Relaxed structures from a DFT study of 2,2,6,6-tetramethyl-3,5-heptanedione (enol) adsorbed on β-Si3N4(0001) with 6.0 NH2 and 6.0 NH per nm²

They can include metastable forms and reference structures, such as a clean host or a free molecule. Learned potentials proposed many of the starting structures, and made any amorphous part.

A slab (C11H65N69O2Si45), relaxed in r2SCAN+rVV10 with the first 60 atoms held:
192
Lattice="13.1581 0 0 -6.5791 11.3953 0 0 0 33" pbc="T T F"
H 10.907 0.976 5
H 6.859 1.361 5
H 1.971 1.461 5
H 4.328 4.775 5
H 0.28 5.159 5
H 8.55 5.26 5
H -2.251 8.573 5
H 6.859 8.957 5
H 1.971 9.058 5
H 4.546 1.866 5.36
H -0.657 2.727 5.36
H 9.268 3.005 5.359
H -2.033 5.664 5.36
H 5.922 6.525 5.36
H 2.689 6.803 5.359
H 4.546 9.463 5.36
H -0.657 10.323 5.36
H -3.89 10.602 5.359
N 8.772 0 6.197
Si 10.487 0.212 6.197
Si 7.731 1.379 6.197
Si 1.52 2.207 6.197
N -0.203 2.392 6.197
N 4.609 2.426 6.197
N 8.752 2.779 6.197
N 2.193 3.798 6.197
Si 3.908 4.011 6.197
Si 1.152 5.177 6.197
Si 8.099 6.006 6.197
N -1.97 6.225 6.197
N 6.376 6.191 6.197
N 2.173 6.577 6.197
N -4.386 7.597 6.197
Si -2.672 7.809 6.197
Si 7.731 8.975 6.197
Si 1.52 9.804 6.197
N -0.203 9.989 6.197
N 4.609 10.023 6.197
N -4.406 10.375 6.197
N 4.386 0 7.649
N 10.985 1.02 7.649
N 1.97 1.372 7.649
N 6.782 1.406 7.649
Si 5.059 1.591 7.649
Si -1.152 2.42 7.649
Si 9.251 3.586 7.649
N -2.193 3.799 7.649
N 4.406 4.818 7.649
N 0.203 5.205 7.649
N 8.549 5.171 7.649
Si -1.52 5.389 7.649
Si 5.427 6.218 7.649
Si 2.672 7.384 7.649
N 4.386 7.597 7.649
N -2.173 8.617 7.649
N 1.97 8.969 7.649
N 6.782 9.003 7.649
Si 5.059 9.188 7.649
Si -1.152 10.017 7.649
Si -3.908 11.183 7.649
N 8.772 0 9.131
Si 10.493 0.2 9.101
Si 7.738 1.39 9.101
Si 1.506 2.208 9.102
N -0.219 2.392 9.094
N 4.617 2.413 9.095
N 8.76 2.792 9.095
N 2.193 3.799 9.131
Si 3.914 3.999 9.104
Si 1.159 5.189 9.103
Si 8.085 6.006 9.102
N -1.962 6.212 9.095
N 6.36 6.189 9.095
N 2.182 6.59 9.095
N -4.386 7.597 9.132
Si -2.665 7.797 9.102
Si 7.738 8.987 9.102
Si 1.506 9.804 9.102
N -0.219 9.988 9.095
N 4.618 10.01 9.095
N -4.398 10.389 9.095
N 4.386 -0.001 10.65
N 10.992 1.002 10.555
N 1.949 1.375 10.556
N 6.794 1.42 10.554
Si 5.073 1.587 10.556
Si -1.165 2.41 10.555
Si 9.246 3.603 10.556
N -2.194 3.8 10.648
N 4.413 4.798 10.56
N 0.217 5.222 10.558
N 8.53 5.175 10.557
Si -1.502 5.387 10.557
Si 5.416 6.204 10.557
Si 2.669 7.398 10.557
N 4.388 7.595 10.646
N -2.169 8.6 10.557
N 1.952 8.972 10.556
N 6.796 9.018 10.557
Si 5.076 9.181 10.555
Si -1.163 10.005 10.556
Si -3.913 11.199 10.556
N -0.162 2.429 11.938
N 4.554 2.448 11.939
N 8.757 2.721 11.937
N 6.424 6.222 11.937
N -2.022 6.252 11.937
N 2.181 6.524 11.94
N -0.158 10.015 11.939
N 4.562 10.044 11.937
N -4.402 10.32 11.939
Si 10.476 0.221 12.013
Si 7.727 1.359 12.012
Si 1.533 2.214 12.016
Si 3.897 4.027 12.029
Si 1.146 5.165 12.024
Si 8.117 6.008 12.02
Si -2.683 7.825 12.02
Si 7.723 8.96 12.021
Si 1.536 9.802 12.02
N 2.192 3.799 12.183
N -4.387 7.598 12.188
N 2.194 11.391 12.182
H 4.123 1.815 12.611
H 9.513 2.677 12.619
H -0.488 3.132 12.602
H -2.438 5.618 12.619
H 2.936 6.475 12.623
H 6.08 6.894 12.622
H 4.14 9.411 12.617
H -3.645 10.274 12.62
H -0.495 10.694 12.621
N 10.927 1.122 13.418
N 6.716 1.293 13.413
N 2.077 1.374 13.425
N 4.346 4.918 13.435
N 0.14 5.1 13.421
N 8.677 5.171 13.428
N -2.24 8.728 13.43
N 6.723 8.895 13.429
N 2.098 8.973 13.429
H 1.772 0.416 13.532
H 11.912 1.33 13.518
H 6.042 2.04 13.51
H 5.326 5.138 13.544
H -0.539 5.838 13.538
H 8.356 4.221 13.555
H 1.795 8.019 13.565
H -1.258 8.926 13.56
H 6.049 9.636 13.562
H 10.528 0.782 14.282
H 7.208 1.126 14.279
H 1.968 1.891 14.288
H 3.951 4.585 14.306
H 0.606 4.885 14.292
H 8.594 5.704 14.284
H -2.665 8.391 14.283
H 7.21 8.671 14.285
H 2.035 9.509 14.283
H 4.27 0.715 14.875
H -1.3 3.207 14.97
H 5.727 2.771 15.602
C 4.251 0.415 15.923
H 12.572 0.823 15.896
C -1.511 3.474 16.006
H -1.377 4.55 16.108
H -1.492 11.127 16.094
H -3.252 11.256 16.097
H 10.601 3.234 16.208
O 3.465 3.792 16.381
H 2.103 4.36 16.389
O 1.074 4.308 16.482
C 5.703 2.345 16.605
H 6.531 1.641 16.71
C 3.223 2.589 16.655
C 0.834 3.037 16.734
C 1.875 2.139 16.811
C 12.274 1.207 16.875
C 4.384 1.621 16.865
H 11.206 1.022 17.002
H 1.674 1.102 17.023
C -0.618 2.708 16.991
H 5.85 3.163 17.311
H -0.36 0.637 17.645
C 4.343 1.137 18.325
C -0.93 3.177 18.425
H 5.194 0.478 18.51
H 3.431 0.578 18.54
H -0.745 4.247 18.53
H 11.176 2.986 18.647
H 4.402 1.976 19.02
H -0.319 2.644 19.156

A slab (C11H65N69O2Si45), relaxed in r2SCAN+rVV10 with the first 60 atoms held:
192
Lattice="13.1581 0 0 -6.5791 11.3953 0 0 0 33" pbc="T T F"
H 10.907 0.976 5
H 6.859 1.361 5
H 1.971 1.461 5
H 4.328 4.775 5
H 0.28 5.159 5
H 8.55 5.26 5
H -2.251 8.573 5
H 6.859 8.957 5
H 1.971 9.058 5
H 4.546 1.866 5.36
H -0.657 2.727 5.36
H 9.268 3.005 5.359
H -2.033 5.664 5.36
H 5.922 6.525 5.36
H 2.689 6.803 5.359
H 4.546 9.463 5.36
H -0.657 10.323 5.36
H -3.89 10.602 5.359
N 8.772 0 6.197
Si 10.487 0.212 6.197
Si 7.731 1.379 6.197
Si 1.52 2.207 6.197
N -0.203 2.392 6.197
N 4.609 2.426 6.197
N 8.752 2.779 6.197
N 2.193 3.798 6.197
Si 3.908 4.011 6.197
Si 1.152 5.177 6.197
Si 8.099 6.006 6.197
N -1.97 6.225 6.197
N 6.376 6.191 6.197
N 2.173 6.577 6.197
N -4.386 7.597 6.197
Si -2.672 7.809 6.197
Si 7.731 8.975 6.197
Si 1.52 9.804 6.197
N -0.203 9.989 6.197
N 4.609 10.023 6.197
N -4.406 10.375 6.197
N 4.386 0 7.649
N 10.985 1.02 7.649
N 1.97 1.372 7.649
N 6.782 1.406 7.649
Si 5.059 1.591 7.649
Si -1.152 2.42 7.649
Si 9.251 3.586 7.649
N -2.193 3.799 7.649
N 4.406 4.818 7.649
N 0.203 5.205 7.649
N 8.549 5.171 7.649
Si -1.52 5.389 7.649
Si 5.427 6.218 7.649
Si 2.672 7.384 7.649
N 4.386 7.597 7.649
N -2.173 8.617 7.649
N 1.97 8.969 7.649
N 6.782 9.003 7.649
Si 5.059 9.188 7.649
Si -1.152 10.017 7.649
Si -3.908 11.183 7.649
N 8.772 0 9.132
Si 10.493 0.2 9.102
Si 7.737 1.391 9.104
Si 1.505 2.208 9.102
N -0.22 2.392 9.096
N 4.618 2.413 9.095
N 8.761 2.792 9.095
N 2.193 3.798 9.132
Si 3.914 3.998 9.102
Si 1.159 5.188 9.102
Si 8.085 6.006 9.102
N -1.961 6.212 9.095
N 6.36 6.189 9.095
N 2.18 6.589 9.094
N -4.386 7.597 9.131
Si -2.664 7.798 9.102
Si 7.738 8.988 9.101
Si 1.505 9.804 9.102
N -0.219 9.99 9.094
N 4.617 10.009 9.095
N -4.399 10.39 9.095
N 4.385 0.004 10.645
N 10.992 1 10.559
N 1.949 1.377 10.558
N 6.797 1.425 10.561
Si 5.077 1.589 10.558
Si -1.163 2.408 10.557
Si 9.247 3.601 10.557
N -2.192 3.799 10.649
N 4.411 4.799 10.558
N 0.216 5.217 10.558
N 8.532 5.174 10.556
Si -1.504 5.386 10.557
Si 5.416 6.204 10.556
Si 2.667 7.399 10.554
N 4.386 7.593 10.646
N -2.167 8.601 10.556
N 1.949 8.97 10.556
N 6.795 9.018 10.555
Si 5.074 9.18 10.555
Si -1.165 10.009 10.555
Si -3.911 11.201 10.555
N -0.16 2.421 11.942
N 4.561 2.452 11.94
N 8.761 2.722 11.939
N 6.422 6.22 11.937
N -2.014 6.251 11.939
N 2.182 6.515 11.935
N -0.162 10.029 11.935
N 4.552 10.037 11.936
N -4.401 10.324 11.937
Si 10.474 0.218 12.017
Si 7.724 1.364 12.028
Si 1.535 2.208 12.022
Si 3.897 4.024 12.021
Si 1.145 5.159 12.02
Si 8.117 6.011 12.016
Si -2.677 7.825 12.021
Si 7.729 8.961 12.014
Si 1.531 9.808 12.016
N 8.771 -0.001 12.18
N 2.192 3.796 12.188
N -4.383 7.598 12.181
H 4.148 1.818 12.623
H 9.515 2.683 12.623
H -0.5 3.097 12.625
H -2.429 5.619 12.623
H 2.942 6.464 12.613
H 6.084 6.9 12.617
H 4.123 9.407 12.614
H -3.643 10.276 12.617
H -0.498 10.707 12.619
N 10.939 1.089 13.442
N 6.731 1.302 13.438
N 2.093 1.375 13.43
N 4.336 4.932 13.428
N 0.147 5.098 13.433
N 8.674 5.177 13.424
N -2.24 8.727 13.428
N 6.727 8.894 13.419
N 2.064 8.953 13.421
H 11.928 1.284 13.527
H 1.753 7.99 13.455
H 6.051 9.633 13.546
H 1.79 0.421 13.563
H 6.055 2.042 13.557
H 8.354 4.228 13.555
H 5.318 5.131 13.56
H -0.513 5.852 13.564
H -1.262 8.94 13.568
H 10.585 0.646 14.283
H 7.226 1.116 14.3
H 2.041 1.908 14.286
H 3.907 4.605 14.283
H 0.654 4.904 14.286
H 8.607 5.709 14.28
H -2.674 8.409 14.284
H 7.215 8.682 14.277
H 1.818 9.422 14.285
H 4.281 8.386 14.868
H 9.774 2.823 14.968
H 2.178 7.223 15.66
H 8.295 3.135 15.899
C 9.384 3.108 15.946
C 4.657 8.355 15.892
H 5.206 7.418 16.021
H 5.361 9.179 16.03
H 11.814 1.78 16.12
H 9.748 4.112 16.174
O 8.002 0.748 16.528
O 1.506 9.692 16.478
H 1.188 11.139 16.456
C 2.572 7.226 16.677
C 2.739 9.724 16.718
C 9.298 0.761 16.775
H 3.13 6.3 16.833
C 3.422 10.976 16.848
C 3.503 8.416 16.901
C 9.868 2.137 17.032
C 11.395 2.134 17.064
H 4.48 10.996 17.05
H -1.409 3.154 17.223
H 1.727 7.247 17.366
H 11.785 1.518 17.877
C 4.057 8.375 18.334
H 8.235 2.613 18.396
C 9.325 2.589 18.401
H 4.586 7.432 18.49
H 4.758 9.19 18.521
H 9.695 3.592 18.622
H 3.252 8.44 19.069
H 9.655 1.918 19.196

A slab (C11H65N69O2Si45), relaxed in r2SCAN+rVV10 with the first 60 atoms held:
192
Lattice="13.1581 0 0 -6.5791 11.3953 0 0 0 33" pbc="T T F"
H 10.907 0.976 5
H 6.859 1.361 5
H 1.971 1.461 5
H 4.328 4.775 5
H 0.28 5.159 5
H 8.55 5.26 5
H -2.251 8.573 5
H 6.859 8.957 5
H 1.971 9.058 5
H 4.546 1.866 5.36
H -0.657 2.727 5.36
H 9.268 3.005 5.359
H -2.033 5.664 5.36
H 5.922 6.525 5.36
H 2.689 6.803 5.359
H 4.546 9.463 5.36
H -0.657 10.323 5.36
H -3.89 10.602 5.359
N 8.772 0 6.197
Si 10.487 0.212 6.197
Si 7.731 1.379 6.197
Si 1.52 2.207 6.197
N -0.203 2.392 6.197
N 4.609 2.426 6.197
N 8.752 2.779 6.197
N 2.193 3.798 6.197
Si 3.908 4.011 6.197
Si 1.152 5.177 6.197
Si 8.099 6.006 6.197
N -1.97 6.225 6.197
N 6.376 6.191 6.197
N 2.173 6.577 6.197
N -4.386 7.597 6.197
Si -2.672 7.809 6.197
Si 7.731 8.975 6.197
Si 1.52 9.804 6.197
N -0.203 9.989 6.197
N 4.609 10.023 6.197
N -4.406 10.375 6.197
N 4.386 0 7.649
N 10.985 1.02 7.649
N 1.97 1.372 7.649
N 6.782 1.406 7.649
Si 5.059 1.591 7.649
Si -1.152 2.42 7.649
Si 9.251 3.586 7.649
N -2.193 3.799 7.649
N 4.406 4.818 7.649
N 0.203 5.205 7.649
N 8.549 5.171 7.649
Si -1.52 5.389 7.649
Si 5.427 6.218 7.649
Si 2.672 7.384 7.649
N 4.386 7.597 7.649
N -2.173 8.617 7.649
N 1.97 8.969 7.649
N 6.782 9.003 7.649
Si 5.059 9.188 7.649
Si -1.152 10.017 7.649
Si -3.908 11.183 7.649
N 8.772 0 9.131
Si 10.492 0.201 9.103
Si 7.738 1.39 9.103
Si 1.506 2.208 9.102
N -0.219 2.392 9.094
N 4.619 2.413 9.096
N 8.759 2.793 9.095
N 2.193 3.799 9.131
Si 3.914 3.999 9.103
Si 1.159 5.189 9.102
Si 8.084 6.005 9.103
N -1.962 6.211 9.095
N 6.359 6.19 9.096
N 2.181 6.59 9.095
N -4.386 7.596 9.13
Si -2.665 7.797 9.1
Si 7.739 8.987 9.1
Si 1.506 9.805 9.102
N -0.219 9.989 9.095
N 4.616 10.01 9.095
N -4.398 10.389 9.094
N 4.389 0.001 10.648
N 10.99 1.002 10.558
N 1.953 1.377 10.556
N 6.797 1.42 10.559
Si 5.077 1.588 10.559
Si -1.165 2.408 10.555
Si 9.245 3.601 10.559
N 10.963 3.798 10.647
N 4.412 4.8 10.559
N 0.216 5.218 10.556
N 8.528 5.173 10.559
Si -1.503 5.383 10.555
Si 5.415 6.207 10.558
Si 2.666 7.401 10.557
N 4.385 7.596 10.65
N -2.167 8.599 10.554
N 1.951 8.973 10.556
N 6.794 9.015 10.552
Si 5.074 9.183 10.555
Si -1.161 10.005 10.557
Si -3.908 11.201 10.553
N -0.159 2.425 11.934
N 4.562 2.451 11.942
N 8.756 2.723 11.942
N -2.016 6.248 11.937
N 6.42 6.223 11.942
N 2.172 6.524 11.939
N -0.159 10.011 11.941
N 4.565 10.046 11.938
N -4.396 10.32 11.931
Si 10.48 0.225 12.024
Si 7.726 1.36 12.022
Si 1.534 2.209 12.019
Si 3.896 4.024 12.021
Si 1.143 5.161 12.02
Si 8.116 6.009 12.021
Si -2.682 7.82 12.012
Si 7.727 8.963 12.009
Si 1.537 9.804 12.021
N 2.192 3.798 12.183
N -4.386 7.598 12.177
N 2.195 11.392 12.183
H 4.142 1.819 12.623
H 9.513 2.675 12.624
H -0.502 3.095 12.621
H -2.434 5.617 12.619
H 2.925 6.483 12.624
H 6.081 6.902 12.622
H 4.157 9.415 12.626
H -3.644 10.279 12.617
H -0.499 10.684 12.627
N 10.928 1.117 13.435
N 6.724 1.287 13.431
N 2.084 1.374 13.426
N 4.336 4.927 13.432
N 0.144 5.091 13.428
N 8.679 5.179 13.429
N -2.244 8.71 13.432
N 6.745 8.914 13.432
N 2.099 8.974 13.427
H 1.77 0.421 13.546
H 11.914 1.315 13.542
H 6.057 2.034 13.565
H 8.373 4.226 13.561
H 5.318 5.123 13.568
H -0.524 5.835 13.567
H 1.789 8.026 13.583
H -1.26 8.889 13.581
H 6.095 9.679 13.562
H 10.553 0.73 14.292
H 7.229 1.086 14.283
H 1.965 1.888 14.289
H 3.903 4.597 14.284
H 0.633 4.862 14.282
H 8.605 5.713 14.284
H -2.686 8.354 14.27
H 7.32 8.807 14.259
H 2.104 9.516 14.278
H 4.361 8.152 14.981
H -2.526 10.734 15.008
H 6.526 6.814 15.09
H 3.65 0.901 15.719
C -2.486 11.324 15.926
C 4.251 8.019 16.059
H 5.143 0.075 16.19
C 6.36 6.692 16.162
H 3.678 7.104 16.232
O 5.791 10.241 16.206
H -6.26 11.229 16.215
H 5.753 5.795 16.308
O 1.299 0.13 16.365
H -2.535 8.614 16.543
H 3.688 8.866 16.451
C 6.4 9.199 16.548
H 7.32 6.519 16.653
C 5.614 7.902 16.738
C -4.661 10.424 16.734
C 7.807 9.233 16.815
H 8.322 8.339 17.124
C -3.204 10.619 17.087
C -2.506 9.296 17.396
H -1.457 9.49 17.628
H 2.939 1.081 18.138
C 3.422 0.124 18.335
C 5.432 7.719 18.255
H -2.949 8.793 18.257
H 4.846 6.817 18.445
H 4.463 0.308 18.609
H 4.903 8.57 18.689
H 6.393 7.616 18.764
H -3.658 11.045 19.182

A slab (C11H65N69O2Si45), relaxed in r2SCAN+rVV10 with the first 60 atoms held:
192
Lattice="13.1581 0 0 -6.5791 11.3953 0 0 0 33" pbc="T T F"
H 10.907 0.976 5
H 6.859 1.361 5
H 1.971 1.461 5
H 4.328 4.775 5
H 0.28 5.159 5
H 8.55 5.26 5
H -2.251 8.573 5
H 6.859 8.957 5
H 1.971 9.058 5
H 4.546 1.866 5.36
H -0.657 2.727 5.36
H 9.268 3.005 5.359
H -2.033 5.664 5.36
H 5.922 6.525 5.36
H 2.689 6.803 5.359
H 4.546 9.463 5.36
H -0.657 10.323 5.36
H -3.89 10.602 5.359
N 8.772 0 6.197
Si 10.487 0.212 6.197
Si 7.731 1.379 6.197
Si 1.52 2.207 6.197
N -0.203 2.392 6.197
N 4.609 2.426 6.197
N 8.752 2.779 6.197
N 2.193 3.798 6.197
Si 3.908 4.011 6.197
Si 1.152 5.177 6.197
Si 8.099 6.006 6.197
N -1.97 6.225 6.197
N 6.376 6.191 6.197
N 2.173 6.577 6.197
N -4.386 7.597 6.197
Si -2.672 7.809 6.197
Si 7.731 8.975 6.197
Si 1.52 9.804 6.197
N -0.203 9.989 6.197
N 4.609 10.023 6.197
N -4.406 10.375 6.197
N 4.386 0 7.649
N 10.985 1.02 7.649
N 1.97 1.372 7.649
N 6.782 1.406 7.649
Si 5.059 1.591 7.649
Si -1.152 2.42 7.649
Si 9.251 3.586 7.649
N -2.193 3.799 7.649
N 4.406 4.818 7.649
N 0.203 5.205 7.649
N 8.549 5.171 7.649
Si -1.52 5.389 7.649
Si 5.427 6.218 7.649
Si 2.672 7.384 7.649
N 4.386 7.597 7.649
N -2.173 8.617 7.649
N 1.97 8.969 7.649
N 6.782 9.003 7.649
Si 5.059 9.188 7.649
Si -1.152 10.017 7.649
Si -3.908 11.183 7.649
N 8.772 -0.001 9.133
Si 10.494 0.2 9.101
Si 7.738 1.389 9.101
Si 1.506 2.208 9.102
N -0.218 2.392 9.094
N 4.617 2.413 9.095
N 8.761 2.79 9.092
N 2.193 3.799 9.132
Si 3.914 3.999 9.103
Si 1.159 5.189 9.103
Si 8.085 6.007 9.1
N -1.96 6.212 9.096
N 6.36 6.19 9.093
N 2.179 6.591 9.096
N -4.386 7.597 9.13
Si -2.664 7.798 9.103
Si 7.738 8.987 9.102
Si 1.505 9.804 9.103
N -0.22 9.989 9.097
N 4.617 10.009 9.095
N -4.399 10.389 9.095
Si 9.251 3.603 10.55
N 4.384 0 10.65
N 10.993 1.001 10.555
N 1.951 1.377 10.557
N 6.795 1.421 10.557
Si 5.074 1.586 10.556
Si -1.162 2.408 10.555
N -2.189 3.799 10.645
N 4.411 4.799 10.558
N 0.217 5.22 10.56
N 8.532 5.173 10.551
Si -1.502 5.387 10.558
Si 5.413 6.207 10.553
Si 2.665 7.4 10.559
N 4.383 7.597 10.645
N -2.166 8.598 10.56
N 1.948 8.973 10.56
N 6.795 9.017 10.556
Si 5.076 9.182 10.555
Si -1.164 10.005 10.559
Si -3.914 11.198 10.557
N -0.158 2.422 11.938
N 4.559 2.449 11.939
N 8.771 2.719 11.928
N -2.02 6.247 11.942
N 6.421 6.228 11.93
N 2.177 6.523 11.943
N -0.158 10.024 11.942
N 4.563 10.045 11.937
N -4.408 10.321 11.939
Si 10.48 0.222 12.016
Si 7.733 1.364 12.012
Si 1.537 2.209 12.02
Si 3.9 4.026 12.025
Si 1.146 5.161 12.023
Si 8.114 6.007 12.011
Si -2.683 7.822 12.023
Si 7.722 8.957 12.021
Si 1.536 9.807 12.024
N 8.775 -0.001 12.185
N 2.194 3.798 12.188
N 8.771 7.595 12.179
H 4.139 1.815 12.619
H 9.53 2.67 12.607
H -0.497 3.1 12.621
H -2.44 5.615 12.623
H 2.936 6.474 12.622
H 6.084 6.907 12.612
H 4.151 9.413 12.622
H -3.655 10.281 12.625
H -0.506 10.684 12.636
N 10.924 1.121 13.424
N 6.741 1.349 13.435
N 2.092 1.372 13.427
N 4.354 4.926 13.426
N 0.143 5.091 13.433
N 8.645 5.159 13.419
N -2.245 8.72 13.435
N 6.726 8.879 13.429
N 2.095 8.975 13.432
H 6.096 2.129 13.491
H 8.31 4.205 13.487
H 5.336 5.146 13.525
H 1.773 0.423 13.562
H 11.905 1.325 13.557
H -0.523 5.84 13.564
H 1.791 8.021 13.563
H -1.264 8.912 13.579
H 6.06 9.62 13.591
H 10.495 0.793 14.277
H 7.299 1.302 14.28
H 2.04 1.909 14.281
H 3.982 4.578 14.299
H 0.652 4.899 14.286
H 8.432 5.659 14.275
H -2.687 8.393 14.284
H 7.199 8.602 14.278
H 2.028 9.509 14.287
H 10.355 3.509 14.914
H 4.696 1.614 15.109
H -2.817 5.993 15.374
H 3.721 2.805 15.99
C 10.563 3.356 15.974
C 4.294 1.883 16.087
H -1.51 3.391 16.108
H 6.665 0.466 16.293
H 10.227 2.356 16.254
H 3.615 1.084 16.393
H 6.364 5.019 16.361
O 7.791 5.495 16.367
C -2.676 5.806 16.44
O 5.632 4.308 16.489
C 8.393 4.428 16.646
H -1.603 5.818 16.647
C 6.291 3.207 16.788
C 7.666 3.21 16.843
C 9.91 4.445 16.833
H -3.149 6.614 16.999
C 5.404 2.031 17.136
H 8.191 2.303 17.091
C 6.183 0.722 17.239
H -1.089 11.309 17.482
H 6.938 0.757 18.025
C 10.192 4.179 18.322
H 4.192 3.28 18.449
C 4.769 2.356 18.501
H -1.888 4.205 18.496
H 9.821 3.202 18.634
H 4.1 1.544 18.792
H 9.726 4.939 18.952
H 5.533 2.466 19.273

A slab (C11H65N69O2Si45), relaxed in r2SCAN+rVV10 with the first 60 atoms held:
192
Lattice="13.1581 0 0 -6.5791 11.3953 0 0 0 33" pbc="T T F"
H 10.907 0.976 5
H 6.859 1.361 5
H 1.971 1.461 5
H 4.328 4.775 5
H 0.28 5.159 5
H 8.55 5.26 5
H -2.251 8.573 5
H 6.859 8.957 5
H 1.971 9.058 5
H 4.546 1.866 5.36
H -0.657 2.727 5.36
H 9.268 3.005 5.359
H -2.033 5.664 5.36
H 5.922 6.525 5.36
H 2.689 6.803 5.359
H 4.546 9.463 5.36
H -0.657 10.323 5.36
H -3.89 10.602 5.359
N 8.772 0 6.197
Si 10.487 0.212 6.197
Si 7.731 1.379 6.197
Si 1.52 2.207 6.197
N -0.203 2.392 6.197
N 4.609 2.426 6.197
N 8.752 2.779 6.197
N 2.193 3.798 6.197
Si 3.908 4.011 6.197
Si 1.152 5.177 6.197
Si 8.099 6.006 6.197
N -1.97 6.225 6.197
N 6.376 6.191 6.197
N 2.173 6.577 6.197
N -4.386 7.597 6.197
Si -2.672 7.809 6.197
Si 7.731 8.975 6.197
Si 1.52 9.804 6.197
N -0.203 9.989 6.197
N 4.609 10.023 6.197
N -4.406 10.375 6.197
N 4.386 0 7.649
N 10.985 1.02 7.649
N 1.97 1.372 7.649
N 6.782 1.406 7.649
Si 5.059 1.591 7.649
Si -1.152 2.42 7.649
Si 9.251 3.586 7.649
N -2.193 3.799 7.649
N 4.406 4.818 7.649
N 0.203 5.205 7.649
N 8.549 5.171 7.649
Si -1.52 5.389 7.649
Si 5.427 6.218 7.649
Si 2.672 7.384 7.649
N 4.386 7.597 7.649
N -2.173 8.617 7.649
N 1.97 8.969 7.649
N 6.782 9.003 7.649
Si 5.059 9.188 7.649
Si -1.152 10.017 7.649
Si -3.908 11.183 7.649
N 8.772 0 9.125
Si 10.492 0.2 9.103
Si 7.74 1.389 9.102
Si 1.504 2.211 9.091
N -0.22 2.388 9.099
N 4.61 2.412 9.098
N 8.757 2.795 9.096
N 2.19 3.798 9.122
Si 3.91 4.003 9.1
Si 1.158 5.193 9.105
Si 8.085 6.008 9.102
N -1.962 6.21 9.097
N 6.36 6.193 9.094
N 2.182 6.592 9.096
N -4.387 7.598 9.129
Si -2.666 7.795 9.101
Si 7.737 8.986 9.103
Si 1.509 9.805 9.102
N -0.217 9.986 9.094
N 4.619 10.012 9.095
N -4.397 10.389 9.096
N 1.961 1.374 10.548
N 4.401 4.811 10.547
N 10.98 1.004 10.557
N 6.795 1.41 10.556
Si 5.077 1.582 10.551
Si -1.172 2.405 10.56
Si 9.244 3.609 10.557
N 0.219 5.22 10.559
N 8.533 5.182 10.558
Si -1.498 5.386 10.562
Si 5.414 6.21 10.555
Si 2.669 7.403 10.56
N 4.389 7.603 10.649
N -2.174 8.6 10.556
N 1.953 8.976 10.556
N 6.799 9.031 10.561
Si 5.076 9.19 10.56
Si -1.158 9.997 10.553
Si -3.903 11.193 10.553
N -2.188 11.388 10.646
N -2.194 3.799 10.654
N -0.161 2.391 11.941
N 4.559 2.459 11.921
N 8.74 2.738 11.939
N 6.421 6.219 11.935
N -2.004 6.255 11.943
N 2.171 6.535 11.942
N -0.156 10.007 11.938
N 4.57 10.06 11.94
Si 10.477 0.233 12.03
Si 7.728 1.366 12.016
Si 1.527 2.263 11.953
Si 3.906 4.039 12.02
Si 1.139 5.177 12.035
Si 8.116 6.014 12.024
Si -2.678 7.818 12.019
Si 7.721 8.967 12.028
Si 1.542 9.802 12.024
N -4.392 10.34 11.963
N 2.197 3.81 12.137
N 8.765 -0.001 12.172
N -4.385 7.607 12.179
H 9.499 2.688 12.619
H -2.388 5.623 12.644
H 2.91 6.5 12.643
H 6.066 6.871 12.633
H 4.173 9.427 12.633
H -3.589 10.198 12.582
H -0.529 10.64 12.639
H -0.514 3.004 12.676
H 4.677 1.928 12.772
H 1.779 0.357 13.321
N 10.855 1.126 13.443
N 4.327 4.892 13.443
N 0.178 5.075 13.446
N 8.683 5.196 13.43
N -2.249 8.736 13.425
N 6.727 8.906 13.434
N 2.101 8.985 13.434
N 6.742 1.343 13.453
N 1.882 1.365 13.486
H 8.405 4.239 13.586
H 5.302 5.108 13.591
H 1.798 8.039 13.611
H -1.264 8.893 13.587
H 6.065 9.652 13.588
H -0.473 5.807 13.676
H 11.782 1.364 13.773
H 6.365 2.23 13.761
H 2.788 1.573 13.9
H 7.202 0.897 14.236
H 10.243 0.943 14.225
H 1.193 1.73 14.242
H 3.905 4.446 14.259
H 0.603 4.659 14.265
H 8.681 5.731 14.286
H -2.709 8.428 14.271
H 7.207 8.657 14.288
H 2.139 9.534 14.28
H 10.877 3.278 14.792
O 0.054 2.22 15.14
O 2.859 3.139 15.357
H -1.992 4.802 15.634
H 3.44 6.101 15.73
C 10.839 3.767 15.765
H 5.09 4.135 15.976
H 11.307 1.017 16.13
H 9.8 3.783 16.11
C -0.016 2.936 16.186
C 2.397 3.676 16.387
C -1.435 3.046 16.794
C 1.039 3.621 16.798
C 3.207 5.992 16.792
C 11.203 1.622 17.029
C 4.803 4.071 17.024
H 2.186 6.343 16.956
H 10.151 1.647 17.328
H 4.933 3.033 17.34
C 3.362 4.532 17.252
H 3.886 6.637 17.358
H 5.485 4.695 17.608
H 0.796 4.165 17.694
H 11.768 1.133 17.826
H -1.209 4.853 17.999
C -1.511 3.81 18.115
H 10.616 3.805 18.476
C 3.061 4.44 18.752
H -0.886 3.353 18.885
H 2.114 4.911 19.017
H 3.028 3.401 19.086
H 3.846 4.952 19.313
